Relaxed structures from a DFT study of Ar on Mo's site at the 1/2⟨111⟩ edge dislocation in Mo (Im-3m)

They can include metastable forms and reference structures, such as a clean host or a free molecule. Learned potentials proposed many of the starting structures, and made any amorphous part.

The defect in the dipole's cell (ArMo608), relaxed in PBEsol with the first 431 atoms held:
609
Lattice="39.4671 0 0 0.48 30.9928 -2.5555 0 0 7.6665" pbc="T T T"
Mo 0.737 15.525 -1.279
Mo 19.166 15.548 -1.276
Mo 3.352 15.666 -1.283
Mo 16.553 15.688 -1.271
Mo 5.978 15.79 -1.285
Mo 13.926 15.808 -1.269
Mo 8.623 15.868 -1.281
Mo 11.278 15.875 -1.274
Mo 0.596 20.058 -1.292
Mo 3.249 20.169 -1.292
Mo 16.651 20.191 -1.264
Mo 5.921 20.255 -1.288
Mo 8.605 20.305 -1.281
Mo 11.294 20.31 -1.274
Mo 13.979 20.27 -1.267
Mo 3.116 24.606 -1.279
Mo 16.776 24.633 -1.279
Mo 5.853 24.684 -1.278
Mo 8.585 24.732 -1.278
Mo 11.314 24.739 -1.277
Mo 14.043 24.704 -1.277
Mo 39.632 28.833 -1.274
Mo 2.982 28.958 -1.275
Mo 16.897 29.002 -1.282
Mo 5.782 29.067 -1.276
Mo 8.563 29.141 -1.276
Mo 14.105 29.103 -1.283
Mo 11.332 29.156 -1.281
Mo 7.921 9.15 -0.061
Mo 0.536 0.027 -0.001
Mo 17.433 0.123 -0.001
Mo 3.369 0.162 -0.002
Mo 6.193 0.287 -0.003
Mo 14.602 0.259 -0.001
Mo 8.998 0.365 -0.001
Mo 11.792 0.355 -0.001
Mo 26 4.092 0.002
Mo 28.751 4.053 -0.001
Mo 31.499 4.063 -0.003
Mo 34.255 4.121 -0.004
Mo 23.237 4.174 0.003
Mo 37.024 4.211 -0.005
Mo 0.342 4.321 -0.009
Mo 20.457 4.281 0.006
Mo 3.151 4.448 -0.015
Mo 17.654 4.41 0.012
Mo 6.005 4.602 -0.018
Mo 14.806 4.567 0.015
Mo 11.882 4.737 0
Mo 8.942 4.756 -0.001
Mo 26.061 8.509 -0.007
Mo 28.769 8.474 -0.003
Mo 31.477 8.481 0.001
Mo 34.185 8.527 0.005
Mo 23.36 8.578 -0.009
Mo 36.887 8.604 0.007
Mo 20.668 8.673 -0.008
Mo 39.581 8.703 0.005
Mo 2.783 8.817 0
Mo 17.996 8.785 -0.003
Mo 15.368 8.926 0.015
Mo 5.402 8.957 -0.021
Mo 10.372 9.237 0.008
Mo 28.786 12.909 -0.006
Mo 31.459 12.915 0.003
Mo 26.12 12.958 -0.013
Mo 34.122 12.977 0.009
Mo 23.472 13.054 -0.015
Mo 36.768 13.08 0.011
Mo 20.845 13.179 -0.012
Mo 39.395 13.207 0.009
Mo 2.541 13.349 0.006
Mo 18.233 13.32 -0.008
Mo 5.145 13.5 0.004
Mo 15.631 13.474 -0.004
Mo 7.76 13.626 0.002
Mo 13.021 13.609 -0.001
Mo 10.391 13.67 0
Mo 39.271 17.75 -0.011
Mo 2.426 17.883 -0.013
Mo 18.353 17.864 0.012
Mo 5.066 17.995 -0.012
Mo 15.719 17.981 0.014
Mo 7.724 18.072 -0.007
Mo 10.396 18.096 0.002
Mo 13.065 18.064 0.01
Mo 2.286 22.367 -0.008
Mo 15.813 22.448 0.007
Mo 4.986 22.452 -0.007
Mo 7.693 22.509 -0.004
Mo 10.401 22.529 0.001
Mo 13.109 22.507 0.004
Mo 2.124 26.756 0.004
Mo 18.688 26.756 -0.007
Mo 4.898 26.854 0.002
Mo 7.657 26.924 0.001
Mo 10.407 26.95 0
Mo 13.156 26.926 -0.003
Mo 15.914 26.857 -0.004
Mo 38.594 30.931 -0.001
Mo 12.836 9.119 0.058
Mo 4.847 6.682 1.25
Mo 7.726 6.818 1.226
Mo 22.242 2.038 1.281
Mo 36.157 2.006 1.274
Mo 38.969 2.127 1.272
Mo 19.421 2.17 1.283
Mo 2.33 2.26 1.269
Mo 16.58 2.319 1.285
Mo 5.179 2.408 1.269
Mo 8.033 2.543 1.271
Mo 13.721 2.477 1.281
Mo 10.875 2.571 1.279
Mo 25.12 6.316 1.276
Mo 27.85 6.268 1.276
Mo 30.578 6.262 1.276
Mo 33.309 6.298 1.277
Mo 22.385 6.396 1.278
Mo 36.044 6.367 1.277
Mo 19.643 6.496 1.283
Mo 38.785 6.46 1.275
Mo 2.066 6.567 1.267
Mo 16.886 6.612 1.296
Mo 14.068 6.742 1.31
Mo 11.056 6.852 1.3
Mo 27.882 10.699 1.27
Mo 30.571 10.69 1.277
Mo 33.258 10.725 1.284
Mo 22.534 10.842 1.262
Mo 25.2 10.752 1.264
Mo 35.934 10.801 1.29
Mo 38.594 10.906 1.29
Mo 1.764 11.03 1.288
Mo 19.887 10.957 1.265
Mo 17.268 11.093 1.27
Mo 4.369 11.178 1.281
Mo 14.681 11.264 1.281
Mo 6.945 11.353 1.271
Mo 12.107 11.42 1.286
Mo 9.524 11.462 1.274
Mo 35.846 15.293 1.283
Mo 22.646 15.356 1.27
Mo 38.463 15.43 1.279
Mo 20.036 15.499 1.276
Mo 1.608 15.573 1.275
Mo 17.425 15.642 1.284
Mo 4.225 15.71 1.271
Mo 6.857 15.822 1.271
Mo 14.804 15.772 1.287
Mo 9.509 15.879 1.276
Mo 12.163 15.86 1.284
Mo 1.477 20.097 1.264
Mo 4.138 20.201 1.263
Mo 14.872 20.248 1.29
Mo 17.538 20.157 1.291
Mo 6.814 20.276 1.27
Mo 9.502 20.311 1.276
Mo 12.19 20.302 1.284
Mo 1.288 24.542 1.279
Mo 4.029 24.635 1.277
Mo 17.689 24.604 1.276
Mo 6.765 24.704 1.276
Mo 9.495 24.739 1.278
Mo 12.223 24.732 1.278
Mo 14.953 24.684 1.278
Mo 1.106 28.876 1.282
Mo 3.917 28.997 1.28
Mo 17.833 28.961 1.272
Mo 6.712 29.097 1.28
Mo 12.255 29.145 1.275
Mo 15.033 29.074 1.272
Mo 9.486 29.154 1.278
Mo 37.95 4.246 2.55
Mo 1.275 4.361 2.545
Mo 4.096 4.495 2.539
Mo 6.971 4.659 2.537
Mo 26.964 8.493 2.55
Mo 21.564 8.639 2.547
Mo 24.26 8.552 2.547
Mo 6.254 9.014 2.521
Mo 8.748 9.203 2.507
Mo 27.007 12.936 2.544
Mo 24.353 13.019 2.54
Mo 21.718 13.135 2.542
Mo 19.102 13.271 2.546
Mo 0.676 17.796 2.544
Mo 3.303 17.923 2.542
Mo 5.95 18.025 2.544
Mo 0.491 22.3 2.548
Mo 3.185 22.398 2.547
Mo 5.887 22.475 2.549
Mo 1.48 0.072 2.554
Mo 18.378 0.075 2.554
Mo 4.312 0.206 2.554
Mo 15.544 0.216 2.554
Mo 7.13 0.321 2.553
Mo 12.727 0.331 2.556
Mo 9.93 0.373 2.554
Mo 24.16 4.143 2.558
Mo 26.917 4.074 2.557
Mo 29.666 4.051 2.554
Mo 32.417 4.078 2.552
Mo 35.176 4.148 2.552
Mo 21.386 4.243 2.561
Mo 18.592 4.365 2.566
Mo 15.761 4.51 2.57
Mo 12.871 4.684 2.567
Mo 9.923 4.78 2.555
Mo 29.671 8.472 2.554
Mo 32.38 8.492 2.558
Mo 35.087 8.55 2.561
Mo 37.787 8.635 2.562
Mo 1.008 8.739 2.56
Mo 18.882 8.746 2.551
Mo 3.665 8.86 2.552
Mo 16.235 8.876 2.562
Mo 13.665 9.045 2.599
Mo 11.18 9.222 2.593
Mo 29.677 12.905 2.552
Mo 32.348 12.93 2.561
Mo 35.006 13.008 2.566
Mo 37.646 13.12 2.566
Mo 0.801 13.253 2.564
Mo 3.409 13.399 2.561
Mo 16.498 13.422 2.551
Mo 6.015 13.547 2.559
Mo 13.892 13.569 2.553
Mo 8.635 13.652 2.557
Mo 11.269 13.661 2.556
Mo 19.227 17.82 2.566
Mo 16.6 17.945 2.569
Mo 13.952 18.041 2.567
Mo 8.614 18.086 2.55
Mo 11.287 18.092 2.56
Mo 16.712 22.421 2.562
Mo 8.596 22.52 2.553
Mo 11.304 22.526 2.557
Mo 14.012 22.491 2.56
Mo 39.732 26.682 2.562
Mo 3.05 26.791 2.558
Mo 16.837 26.826 2.55
Mo 5.819 26.882 2.557
Mo 8.574 26.938 2.556
Mo 11.323 26.948 2.554
Mo 14.074 26.907 2.552
Mo 39.539 30.976 2.555
Mo 37.092 2.045 3.829
Mo 20.364 2.124 3.837
Mo 0.443 2.17 3.827
Mo 3.277 2.308 3.824
Mo 17.53 2.267 3.84
Mo 14.674 2.425 3.839
Mo 6.132 2.458 3.825
Mo 8.98 2.568 3.826
Mo 11.822 2.555 3.837
Mo 26.031 6.296 3.831
Mo 28.759 6.262 3.831
Mo 31.488 6.269 3.831
Mo 34.22 6.318 3.832
Mo 23.297 6.366 3.832
Mo 36.957 6.397 3.832
Mo 0.233 6.494 3.828
Mo 20.558 6.461 3.835
Mo 2.987 6.605 3.816
Mo 17.809 6.572 3.845
Mo 5.788 6.724 3.801
Mo 8.73 6.847 3.791
Mo 26.093 10.73 3.821
Mo 28.778 10.691 3.827
Mo 31.467 10.697 3.834
Mo 34.152 10.747 3.842
Mo 23.421 10.809 3.817
Mo 36.823 10.834 3.845
Mo 20.767 10.916 3.819
Mo 39.476 10.945 3.845
Mo 18.138 11.045 3.824
Mo 2.636 11.076 3.842
Mo 5.231 11.236 3.833
Mo 15.54 11.203 3.832
Mo 7.805 11.399 3.826
Mo 12.967 11.376 3.841
Mo 10.387 11.468 3.835
Mo 36.719 15.337 3.837
Mo 20.905 15.451 3.829
Mo 39.334 15.478 3.833
Mo 2.48 15.62 3.828
Mo 18.296 15.595 3.837
Mo 15.679 15.732 3.841
Mo 5.101 15.752 3.825
Mo 7.739 15.848 3.828
Mo 13.045 15.837 3.841
Mo 10.394 15.881 3.835
Mo 2.362 20.134 3.819
Mo 18.423 20.121 3.846
Mo 5.028 20.23 3.821
Mo 15.762 20.221 3.846
Mo 7.709 20.293 3.827
Mo 10.398 20.313 3.834
Mo 13.085 20.288 3.841
Mo 2.202 24.575 3.833
Mo 4.942 24.661 3.832
Mo 7.675 24.72 3.832
Mo 10.405 24.741 3.833
Mo 13.133 24.72 3.833
Mo 15.864 24.66 3.832
Mo 2.045 28.918 3.836
Mo 18.771 28.919 3.827
Mo 4.851 29.034 3.835
Mo 15.964 29.04 3.828
Mo 7.638 29.122 3.835
Mo 13.179 29.128 3.829
Mo 10.409 29.159 3.832
Mo 15.018 6.695 3.86
Mo 12.106 6.833 3.881
Mo 19.324 0.027 5.11
Mo 2.425 0.117 5.11
Mo 5.254 0.248 5.109
Mo 16.488 0.17 5.109
Mo 8.065 0.348 5.109
Mo 13.663 0.298 5.111
Mo 10.86 0.369 5.109
Mo 25.081 4.116 5.113
Mo 27.834 4.061 5.111
Mo 30.582 4.054 5.108
Mo 33.335 4.097 5.107
Mo 22.313 4.207 5.115
Mo 36.099 4.179 5.106
Mo 19.526 4.322 5.119
Mo 38.878 4.283 5.103
Mo 2.211 4.403 5.099
Mo 5.047 4.546 5.093
Mo 16.71 4.458 5.126
Mo 13.843 4.626 5.127
Mo 7.948 4.712 5.099
Mo 10.895 4.772 5.108
Mo 25.16 8.528 5.103
Mo 27.866 8.482 5.106
Mo 30.574 8.474 5.11
Mo 33.283 8.508 5.114
Mo 22.462 8.607 5.102
Mo 35.988 8.576 5.117
Mo 19.774 8.708 5.104
Mo 38.685 8.668 5.117
Mo 1.898 8.776 5.114
Mo 17.114 8.829 5.112
Mo 4.54 8.907 5.101
Mo 14.512 8.981 5.139
Mo 7.095 9.082 5.061
Mo 9.574 9.234 5.087
Mo 27.895 12.919 5.101
Mo 30.568 12.907 5.111
Mo 25.235 12.986 5.096
Mo 33.236 12.951 5.118
Mo 35.888 13.042 5.121
Mo 22.594 13.093 5.096
Mo 19.972 13.224 5.099
Mo 38.521 13.163 5.121
Mo 1.672 13.3 5.119
Mo 4.277 13.45 5.115
Mo 17.365 13.37 5.104
Mo 14.762 13.523 5.107
Mo 6.886 13.59 5.114
Mo 12.146 13.64 5.111
Mo 9.513 13.667 5.112
Mo 38.4 17.703 5.101
Mo 1.55 17.84 5.099
Mo 20.099 17.774 5.12
Mo 17.478 17.906 5.124
Mo 4.184 17.96 5.098
Mo 14.837 18.013 5.123
Mo 6.836 18.051 5.101
Mo 9.504 18.094 5.109
Mo 12.177 18.081 5.118
Mo 1.388 22.334 5.103
Mo 4.085 22.426 5.103
Mo 17.611 22.392 5.118
Mo 6.79 22.494 5.105
Mo 9.499 22.527 5.11
Mo 12.207 22.519 5.113
Mo 14.913 22.471 5.117
Mo 1.196 26.72 5.116
Mo 3.974 26.824 5.113
Mo 17.761 26.792 5.105
Mo 6.739 26.905 5.112
Mo 9.491 26.947 5.111
Mo 12.239 26.94 5.108
Mo 14.993 26.884 5.107
Mo 37.65 30.886 5.111
Mo 20.75 30.972 5.11
Mo 12.011 9.179 5.168
Mo 6.746 6.771 6.35
Mo 35.223 1.969 6.385
Mo 21.304 2.08 6.392
Mo 38.03 2.085 6.383
Mo 1.385 2.214 6.382
Mo 18.477 2.218 6.394
Mo 4.227 2.357 6.38
Mo 15.628 2.372 6.396
Mo 7.084 2.505 6.384
Mo 12.77 2.521 6.391
Mo 9.927 2.575 6.386
Mo 24.209 6.34 6.387
Mo 26.94 6.28 6.386
Mo 29.668 6.26 6.387
Mo 32.398 6.281 6.387
Mo 35.132 6.341 6.387
Mo 21.472 6.427 6.389
Mo 37.871 6.428 6.387
Mo 1.149 6.53 6.381
Mo 18.727 6.533 6.397
Mo 3.913 6.644 6.367
Mo 15.956 6.653 6.412
Mo 13.098 6.794 6.433
Mo 9.837 6.851 6.375
Mo 26.987 10.712 6.378
Mo 29.674 10.688 6.385
Mo 32.363 10.709 6.392
Mo 24.31 10.779 6.374
Mo 35.044 10.772 6.399
Mo 21.649 10.878 6.373
Mo 37.71 10.868 6.401
Mo 0.888 10.987 6.401
Mo 19.011 11 6.377
Mo 3.505 11.125 6.396
Mo 16.403 11.146 6.383
Mo 6.089 11.297 6.385
Mo 13.826 11.325 6.396
Mo 8.665 11.438 6.381
Mo 11.248 11.452 6.396
Mo 21.775 15.403 6.383
Mo 37.592 15.383 6.391
Mo 27.838 24.125 -1.403
Mo 29.671 19.536 -1.277
Mo 27.089 19.613 -1.289
Mo 32.26 19.612 -1.273
Mo 24.512 19.778 -1.28
Mo 34.837 19.776 -1.286
Mo 21.918 19.944 -1.267
Mo 37.437 19.924 -1.293
Mo 19.298 20.08 -1.264
Mo 31.555 24.157 -1.284
Mo 25.012 24.294 -1.293
Mo 34.352 24.284 -1.265
Mo 22.246 24.424 -1.287
Mo 37.11 24.397 -1.266
Mo 0.38 24.506 -1.277
Mo 19.509 24.539 -1.281
Mo 28.251 28.422 -1.289
Mo 31.104 28.409 -1.257
Mo 25.402 28.573 -1.289
Mo 33.976 28.571 -1.261
Mo 22.539 28.737 -1.288
Mo 36.815 28.708 -1.27
Mo 19.71 28.876 -1.284
Mo 28.801 17.341 -0.004
Mo 26.174 17.419 -0.002
Mo 31.434 17.354 -0.007
Mo 34.054 17.46 -0.007
Mo 23.565 17.563 0.003
Mo 36.661 17.604 -0.009
Mo 20.964 17.722 0.008
Mo 28.828 21.765 -0.019
Mo 31.323 21.778 0.006
Mo 26.35 21.929 -0.022
Mo 33.818 21.996 0.006
Mo 23.798 22.102 -0.004
Mo 36.415 22.14 -0.006
Mo 21.172 22.252 0.009
Mo 39.07 22.259 -0.009
Mo 18.501 22.358 0.007
Mo 27.166 26.306 -0.032
Mo 30.266 26.275 -0.029
Mo 33.174 26.377 0.028
Mo 24.285 26.499 -0.022
Mo 36.011 26.523 0.016
Mo 21.475 26.634 -0.008
Mo 38.81 26.645 0.007
Mo 30.144 30.614 0.006
Mo 27.356 30.655 -0.001
Mo 32.944 30.687 -0.002
Mo 24.532 30.78 0
Mo 35.772 30.81 0.001
Mo 21.697 30.925 0
Mo 25.916 24.227 1.238
Mo 27.823 1.849 1.28
Mo 30.583 1.847 1.276
Mo 25.047 1.918 1.279
Mo 33.363 1.911 1.277
Mo 27.91 15.138 1.268
Mo 30.564 15.123 1.277
Mo 25.267 15.221 1.266
Mo 33.214 15.182 1.283
Mo 27.946 19.573 1.258
Mo 30.537 19.55 1.287
Mo 25.364 19.706 1.27
Mo 33.122 19.653 1.281
Mo 35.701 19.826 1.266
Mo 22.785 19.892 1.286
Mo 20.175 20.037 1.29
Mo 38.309 19.97 1.263
Ar 29.222 23.988 1.28
Mo 32.518 24.181 1.325
Mo 35.257 24.324 1.295
Mo 23.181 24.385 1.264
Mo 38.023 24.434 1.281
Mo 20.418 24.503 1.274
Mo 29.212 28.392 1.279
Mo 26.349 28.516 1.26
Mo 32.071 28.477 1.298
Mo 34.924 28.62 1.289
Mo 23.491 28.684 1.268
Mo 20.65 28.831 1.27
Mo 37.758 28.751 1.285
Mo 32.309 17.382 2.55
Mo 34.925 17.504 2.548
Mo 37.529 17.653 2.545
Mo 27.166 21.819 2.543
Mo 37.295 22.184 2.546
Mo 25.247 26.429 2.533
Mo 22.411 26.591 2.542
Mo 19.613 26.72 2.549
Mo 29.677 17.335 2.551
Mo 27.047 17.381 2.555
Mo 24.435 17.514 2.558
Mo 21.832 17.67 2.562
Mo 29.667 21.751 2.557
Mo 32.137 21.878 2.577
Mo 34.676 22.04 2.56
Mo 24.662 22.056 2.551
Mo 22.055 22.207 2.561
Mo 19.396 22.325 2.564
Mo 28.144 26.293 2.588
Mo 31.254 26.275 2.594
Mo 34.136 26.442 2.58
Mo 36.947 26.563 2.565
Mo 28.288 30.626 2.551
Mo 31.075 30.632 2.558
Mo 25.482 30.73 2.559
Mo 33.89 30.728 2.556
Mo 22.642 30.879 2.555
Mo 36.714 30.851 2.556
Mo 28.742 1.84 3.834
Mo 25.973 1.892 3.837
Mo 31.507 1.861 3.831
Mo 34.29 1.94 3.832
Mo 23.182 1.996 3.835
Mo 28.794 15.124 3.827
Mo 31.448 15.136 3.834
Mo 26.146 15.188 3.821
Mo 34.092 15.216 3.839
Mo 23.517 15.304 3.824
Mo 28.811 19.543 3.824
Mo 31.396 19.577 3.836
Mo 26.227 19.661 3.822
Mo 33.975 19.718 3.83
Mo 23.649 19.839 3.838
Mo 36.568 19.875 3.82
Mo 21.049 19.993 3.846
Mo 39.184 20.014 3.818
Mo 26.87 24.194 3.843
Mo 24.084 24.341 3.825
Mo 36.194 24.358 3.845
Mo 21.332 24.466 3.822
Mo 38.934 24.471 3.837
Mo 18.597 24.572 3.832
Mo 27.319 28.436 3.815
Mo 30.172 28.406 3.847
Mo 33.017 28.525 3.846
Mo 24.441 28.628 3.819
Mo 35.873 28.666 3.844
Mo 21.595 28.785 3.826
Mo 38.698 28.793 3.838
Mo 33.421 24.244 3.854
Mo 30.576 24.1 3.97
Mo 30.558 17.338 5.106
Mo 27.921 17.356 5.108
Mo 33.183 17.42 5.103
Mo 25.302 17.465 5.113
Mo 22.7 17.619 5.115
Mo 35.792 17.555 5.103
Mo 28.022 21.801 5.071
Mo 30.474 21.76 5.137
Mo 32.97 21.937 5.12
Mo 25.515 21.994 5.104
Mo 35.541 22.095 5.107
Mo 22.931 22.162 5.115
Mo 38.18 22.221 5.103
Mo 20.286 22.288 5.119
Mo 29.207 26.168 5.113
Mo 32.229 26.335 5.133
Mo 26.191 26.377 5.094
Mo 23.346 26.545 5.098
Mo 35.076 26.482 5.127
Mo 37.881 26.604 5.121
Mo 20.541 26.679 5.102
Mo 29.217 30.61 5.112
Mo 26.415 30.698 5.112
Mo 32.013 30.664 5.112
Mo 23.588 30.829 5.111
Mo 34.829 30.768 5.112
Mo 29.66 1.839 6.388
Mo 26.899 1.867 6.392
Mo 32.431 1.879 6.389
Mo 24.112 1.959 6.39
Mo 29.679 15.119 6.385
Mo 27.028 15.159 6.379
Mo 32.331 15.157 6.393
Mo 24.391 15.262 6.377
Mo 34.969 15.253 6.393
